Relaxed point defects in Re3B4 (P-3m1)

Each is one defect in a periodic cell, named by the atoms that it adds and removes. Nearby atoms may have rearranged, and its site needn't be the most stable one. Unless it was free, the lattice is the bulk crystal's, which may come from another functional.

Cu in place of one Re atom (B72CuRe53), relaxed in r2SCAN:
126
Lattice="-8.6374 0 0 12.9561 -7.4802 0 -25.9121 14.9604 19.2505" pbc="T T T"
B 5.763 -6.652 0.348
B 11.512 -6.652 0.348
B 4.319 -4.15 0.348
B 8.637 -6.65 0.352
B 1.439 -4.156 0.356
B 7.198 -4.156 0.356
B -5.757 -1.662 0.352
B -2.88 -1.662 0.352
B 0 -1.663 0.356
Re 4.319 -5.818 1.875
Re 7.198 -5.818 1.852
Re 10.077 -5.818 1.852
Re 0 -3.325 1.857
Re 2.879 -3.325 1.852
Re 5.758 -3.325 1.852
Re -4.319 -0.831 1.855
Re -1.439 -0.831 1.852
Re 1.439 -0.831 1.852
Re 1.441 -4.157 4.025
Re 4.319 -4.157 4.026
Re 7.196 -4.157 4.025
Re -5.757 -1.662 4.025
Re -2.88 -1.662 4.025
Re 0 -1.66 4.025
Re -10.075 0.832 4.026
Re -7.199 0.832 4.026
Re -4.319 0.83 4.025
B -7.197 -0.831 5.526
B -4.319 -0.831 5.525
B -1.441 -0.831 5.526
B -8.637 1.662 5.525
B -5.758 1.661 5.526
B -2.88 1.661 5.526
B -15.836 4.157 5.526
B -12.956 4.156 5.522
B -10.076 4.157 5.526
B -2.88 -1.662 6.238
B 0 -1.663 6.24
B 2.88 -1.662 6.238
B -7.198 0.831 6.24
B -4.319 0.831 6.238
B -1.44 0.831 6.24
B -14.395 3.325 6.24
B -11.517 3.325 6.24
B -8.637 3.325 6.24
Re -4.319 -0.831 7.755
Re -1.44 -0.831 7.755
Re 1.44 -0.831 7.755
Re -8.637 1.662 7.756
Re -5.758 1.662 7.755
Re -2.88 1.662 7.755
Re -15.836 4.156 7.755
Re -12.956 4.156 7.756
Re -10.077 4.156 7.755
B -7.196 0.83 9.274
B -4.319 0.831 9.27
B -1.441 0.83 9.274
B -11.516 3.324 9.273
B -8.637 3.326 9.274
B -5.758 3.324 9.273
B -15.835 5.818 9.27
B -12.956 5.818 9.273
B -10.077 5.818 9.27
B -11.517 1.663 9.987
B -8.637 1.662 9.97
B -5.758 1.663 9.987
B -12.956 4.156 9.983
B -10.078 4.155 9.987
B -7.197 4.155 9.987
B -17.275 6.649 9.984
B -14.395 6.649 9.987
B -11.517 6.649 9.987
Re -14.393 3.326 11.501
Re -11.519 3.326 11.501
Re -8.637 3.319 11.517
Re -18.714 5.818 11.496
Re -15.836 5.818 11.496
Re -12.956 5.815 11.501
Re -23.028 8.314 11.517
Re -20.158 8.314 11.517
Re -17.275 8.31 11.496
B -15.829 4.157 13.015
B -12.956 4.156 13.009
B -10.083 4.157 13.015
B -17.275 6.649 13.008
B -14.394 6.643 13.015
B -11.518 6.643 13.015
B -24.477 9.147 13.015
B -21.593 9.142 12.999
B -18.71 9.147 13.015
B -11.515 3.324 13.736
B -8.637 3.349 13.715
B -5.759 3.324 13.736
B -18.713 5.819 13.727
B -15.836 5.819 13.727
B -12.956 5.819 13.736
B -20.132 8.299 13.715
B -17.275 8.31 13.727
B -14.417 8.299 13.715
Re -17.275 6.649 15.222
Re -14.408 6.64 15.231
Re -11.504 6.64 15.231
Cu -21.593 9.142 15.155
Re -18.7 9.136 15.231
Re -15.85 9.136 15.231
Re -25.912 11.636 15.221
Re -28.79 11.652 15.231
Re -23.035 11.652 15.231
Re -23.019 8.319 17.393
Re -20.168 8.319 17.393
Re -17.275 8.317 17.391
Re -27.348 10.807 17.391
Re -24.476 10.807 17.391
Re -21.593 10.789 17.393
Re -28.787 13.295 17.391
Re -25.912 13.294 17.391
Re -23.038 13.295 17.391
B -21.593 9.142 18.92
B -18.717 9.138 18.884
B -15.832 9.138 18.884
B -25.912 11.636 18.894
B -23.028 11.635 18.884
B -20.159 11.635 18.884
B -33.108 14.134 18.884
B -30.231 14.129 18.886
B -27.354 14.134 18.884

Cu in place of one B atom (B71CuRe54), relaxed in r2SCAN:
126
Lattice="-8.6374 0 0 12.9561 -7.4802 0 -25.9121 14.9604 19.2505" pbc="T T T"
B 5.759 -6.65 0.355
B 8.637 -6.65 0.356
B 11.515 -6.65 0.355
B 1.44 -4.156 0.356
B 4.319 -4.154 0.355
B 7.197 -4.156 0.356
B -5.758 -1.662 0.356
B -2.88 -1.662 0.356
B 0 -1.662 0.356
Re 4.319 -5.818 1.858
Re 7.199 -5.818 1.852
Re 10.076 -5.818 1.852
Re -2.879 -3.324 1.852
Re 0 -3.325 1.854
Re 2.879 -3.324 1.852
Re -4.319 -0.831 1.859
Re -1.44 -0.832 1.852
Re 1.44 -0.832 1.852
Re -1.439 -4.155 4.019
Re 1.439 -4.155 4.019
Re 4.319 -4.151 4.005
Re -5.757 -1.662 4.018
Re -2.88 -1.662 4.018
Re 0 -1.663 4.019
Re -7.193 0.829 4.005
Re -4.319 0.83 4.018
Re -1.444 0.829 4.005
B -4.319 -0.831 5.515
B -1.441 -0.833 5.511
B 1.441 -0.833 5.511
B -8.637 1.662 5.48
B -5.756 1.662 5.511
B -2.882 1.662 5.511
B -15.834 4.158 5.511
B -12.956 4.156 5.514
B -10.078 4.158 5.511
B -5.757 -1.662 6.225
B -2.88 -1.662 6.225
B 0 -1.662 6.22
B -7.198 0.831 6.209
B -4.319 0.83 6.225
B -1.439 0.831 6.209
B -11.517 3.325 6.22
B -8.637 3.324 6.209
B -5.758 3.325 6.22
Re -8.637 1.662 7.641
Re -4.319 -0.831 7.748
Re -1.445 -0.839 7.738
Re 1.445 -0.839 7.738
Re -5.748 1.662 7.738
Re -2.889 1.662 7.738
Re -15.831 4.165 7.738
Re -12.956 4.156 7.747
Re -10.081 4.165 7.738
B -7.096 0.772 9.218
B -1.542 0.772 9.218
B -8.637 3.443 9.218
B -4.319 0.833 9.27
B -11.517 3.325 9.267
B -5.758 3.325 9.267
B -15.834 5.817 9.27
B -12.956 5.818 9.267
B -10.078 5.817 9.27
Cu -8.637 1.662 9.974
B -5.759 1.662 9.981
B -2.878 1.662 9.981
B -12.956 4.156 9.984
B -10.076 4.155 9.981
B -7.198 4.155 9.981
B -20.154 6.65 9.981
B -17.275 6.649 9.979
B -14.395 6.65 9.981
Re -11.508 3.319 11.503
Re -5.767 3.319 11.503
Re -15.834 5.817 11.505
Re -12.956 5.828 11.503
Re -10.078 5.817 11.505
Re -17.275 8.312 11.505
Re -8.637 3.408 11.576
Re -20.081 8.269 11.576
Re -14.468 8.269 11.576
B -15.829 4.162 13.04
B -12.956 4.156 13.02
B -10.083 4.162 13.04
B -17.275 6.649 13.029
B -14.398 6.64 13.04
B -11.514 6.64 13.04
B -21.593 9.142 13.01
B -18.705 9.144 13.04
B -15.844 9.144 13.04
B -14.393 3.326 13.738
B -11.52 3.326 13.738
B -15.834 5.817 13.744
B -12.956 5.814 13.738
B -10.078 5.817 13.744
B -17.275 8.313 13.744
B -8.637 3.322 13.75
B -23.031 8.312 13.75
B -20.156 8.312 13.75
Re -17.275 6.649 15.23
Re -14.394 6.645 15.24
Re -11.518 6.645 15.24
Re -24.475 9.146 15.24
Re -21.593 9.142 15.248
Re -18.712 9.146 15.24
Re -28.787 11.637 15.24
Re -25.912 11.636 15.229
Re -23.037 11.637 15.24
Re -20.154 8.311 17.4
Re -17.275 8.312 17.402
Re -14.396 8.311 17.4
Re -27.349 10.807 17.4
Re -24.476 10.807 17.4
Re -21.593 10.805 17.4
Re -28.791 13.298 17.402
Re -25.912 13.295 17.4
Re -23.033 13.298 17.402
B -24.473 9.144 18.896
B -21.593 9.142 18.896
B -18.714 9.144 18.896
B -25.912 11.636 18.9
B -23.034 11.635 18.896
B -20.153 11.635 18.896
B -30.231 14.129 18.897
B -27.351 14.128 18.896
B -24.473 14.128 18.896
